Relaxed structures: Fe6BSi2

One point defect at a time was put into Fe6BSi2: Si vacancy; Si-on-Fe antisite (14-fold site); Fe vacancy (13-fold site). The perfect cell has 27 atoms. Its lattice was held, and the atoms relaxed.

Fe6BSi2 (P31m), spin-polarized, relaxed in r2SCAN:
{"group": "P31m", "cell": {"a": 6.158, "c": 2.93}, "sites": [["B", "1a", 0, 0, 0.4999], ["Fe", "3c", 0, 0.2424, 0.9999], ["Fe", "3c", 0, 0.6153, 0.5], ["Si", "2b", "1/3", "2/3", 0.0001]]}

Fe6BSi2 (started in P31m), spin-polarized, relaxed in PBEsol:
{"group": "P-62m", "cell": {"a": 6.119, "c": 2.88}, "sites": [["B", "1a", 0, 0, 0], ["Fe", "3f", 0, 0.6146, 0], ["Fe", "3g", 0, 0.2437, 0.5], ["Si", "2d", "1/3", "2/3", 0.5]]}

A neutral Si vacancy in Fe6BSi2 (P31m), 27-atom cell, spin-polarized, relaxed in r2SCAN:
{"group": "R3", "cell": {"a": 10.665, "c": 8.789}, "sites": [["B", "9b", 0.0025, 0.6683, 0.8331], ["Fe", "9b", 0.0787, 0.2105, 0.1652], ["Fe", "9b", 0.0792, 0.2053, 0.5024], ["Fe", "9b", 0.0817, 0.2179, 0.8313], ["Fe", "9b", 0.1616, 0.745, 0.0004], ["Fe", "9b", 0.1629, 0.7464, 0.3353], ["Fe", "9b", 0.1725, 0.7431, 0.6637], ["Si", "3a", 0, 0, 0.3272], ["Si", "3a", 0, 0, 0.6787], ["Si", "9b", 0.0029, 0.3358, 0.9998]]}

A neutral Si vacancy in Fe6BSi2 (P31m), 27-atom cell, spin-polarized, relaxed in PBEsol:
{"group": "R3", "cell": {"a": 10.598, "c": 8.64}, "sites": [["B", "9b", 0.0008, 0.6673, 0.8332], ["Fe", "9b", 0.0748, 0.2023, 0.8373], ["Fe", "9b", 0.0753, 0.2013, 0.1622], ["Fe", "9b", 0.0766, 0.203, 0.5005], ["Fe", "9b", 0.1617, 0.748, 0.3333], ["Fe", "9b", 0.1619, 0.7479, 0], ["Fe", "9b", 0.1643, 0.7468, 0.6663], ["Si", "3a", 0, 0, 0.3275], ["Si", "3a", 0, 0, 0.6738], ["Si", "9b", 0.0001, 0.3346, 0.0001]]}

A neutral Si-on-Fe antisite (14-fold site) in Fe6BSi2 (P31m), 27-atom cell, spin-polarized, relaxed in r2SCAN:
27
Lattice="6.1577 0 2.9297 -3.0788 5.3327 2.9297 -3.0788 -5.3327 2.9297" pbc="T T T"
B -0.104 0 1.515
Si -3.059 -1.823 2.939
Fe -0.763 -1.309 2.938
Fe 1.487 0 2.95
Fe -0.763 1.309 2.938
Si -3.059 1.823 2.939
Si 3.124 -1.805 2.982
Si 3.124 1.805 2.982
Fe -1.76 -3.398 4.363
Fe 1.204 -2.015 4.403
Fe -2.477 0 4.396
B -0.067 0 4.389
Fe 3.752 0 4.42
Fe 1.204 2.015 4.403
Fe -1.76 3.398 4.363
Si -2.993 -1.861 5.791
Fe -0.762 -1.308 5.835
Si -4.72 0 5.842
Fe -0.762 1.308 5.835
Si -2.993 1.861 5.791
Fe 2.333 -4.038 5.878
Fe 1.467 0 5.855
Fe 2.333 4.038 5.878
Fe 1.227 -1.954 7.347
Fe -2.451 0 7.306
B -0.148 0 7.284
Fe 1.227 1.954 7.347

A neutral Si-on-Fe antisite (14-fold site) in Fe6BSi2 (P31m), 27-atom cell, spin-polarized, relaxed in PBEsol:
27
Lattice="6.1189 0 2.8801 -3.0594 5.2991 2.8801 -3.0594 -5.2991 2.8801" pbc="T T T"
B -0.054 0 1.501
Si -3.027 -1.82 2.932
Si 3.099 -1.778 2.914
Fe -0.758 -1.297 2.897
Fe 1.481 0 2.945
Fe -0.758 1.297 2.897
Si -3.027 1.82 2.932
Si 3.099 1.778 2.914
Fe -1.741 -3.43 4.25
Fe -1.741 3.43 4.25
Fe 1.227 -2.014 4.344
Fe -2.501 0 4.334
B -0.064 0 4.319
Fe 1.227 2.014 4.344
Fe 3.716 0 4.366
Si -2.956 -1.879 5.661
Fe -0.755 -1.31 5.718
Si -4.661 0 5.696
Fe -0.755 1.31 5.718
Si -2.956 1.879 5.661
Fe 2.301 -4.019 5.797
Fe 1.456 0 5.766
Fe 2.301 4.019 5.797
Fe -2.473 0 7.146
Fe 1.192 -1.948 7.235
B -0.186 0 7.155
Fe 1.192 1.948 7.235

A neutral Fe vacancy (13-fold site) in Fe6BSi2 (P31m), 27-atom cell, spin-polarized, relaxed in r2SCAN:
26
Lattice="6.1577 0 2.9297 -3.0788 5.3327 2.9297 -3.0788 -5.3327 2.9297" pbc="T T T"
B -0.027 0 1.453
Fe -0.754 -1.3 2.93
Fe 1.469 0 2.913
Fe -0.754 1.3 2.93
Si 0.012 -3.611 3.022
Si 0.012 3.611 3.022
Fe -1.915 -3.251 4.411
Fe 1.174 -2.048 4.38
Fe -2.362 0 4.437
B -0.016 0 4.411
Fe 3.803 0 4.352
Fe 1.174 2.048 4.38
Fe -1.915 3.251 4.411
Fe 2.328 -4.056 5.816
Si 0.011 -3.597 5.775
Fe 1.513 0 5.846
Si 0.011 3.597 5.775
Fe 2.328 4.056 5.816
Si 3.069 -1.775 5.856
Fe -0.741 -1.282 5.897
Fe -4.666 0 5.891
Fe -0.741 1.282 5.897
Si 3.069 1.775 5.856
Fe 1.187 -2.06 7.324
B 0.075 0 7.317
Fe 1.187 2.06 7.324

A neutral Fe vacancy (13-fold site) in Fe6BSi2 (P31m), 27-atom cell, spin-polarized, relaxed in PBEsol:
26
Lattice="6.1189 0 2.8801 -3.0594 5.2991 2.8801 -3.0594 -5.2991 2.8801" pbc="T T T"
B -0.026 0 1.435
Fe -0.752 -1.298 2.881
Fe 1.452 0 2.875
Fe -0.752 1.298 2.881
Si 0.012 -3.605 2.985
Si 0.012 3.605 2.985
Fe -1.919 -3.225 4.335
Fe 1.179 -2.052 4.308
B -0.007 0 4.327
Fe 3.762 0 4.287
Fe 1.179 2.052 4.308
Fe -1.919 3.225 4.335
Fe -2.347 0 4.352
Fe 2.315 -4.014 5.726
Si 0.012 -3.594 5.669
Si 3.051 -1.761 5.749
Fe 1.5 0 5.749
Si 3.051 1.761 5.749
Si 0.012 3.594 5.669
Fe 2.315 4.014 5.726
Fe -0.733 -1.289 5.792
Fe -4.644 0 5.776
Fe -0.733 1.289 5.792
Fe 1.193 -2.067 7.198
B 0.075 0 7.197
Fe 1.193 2.067 7.198
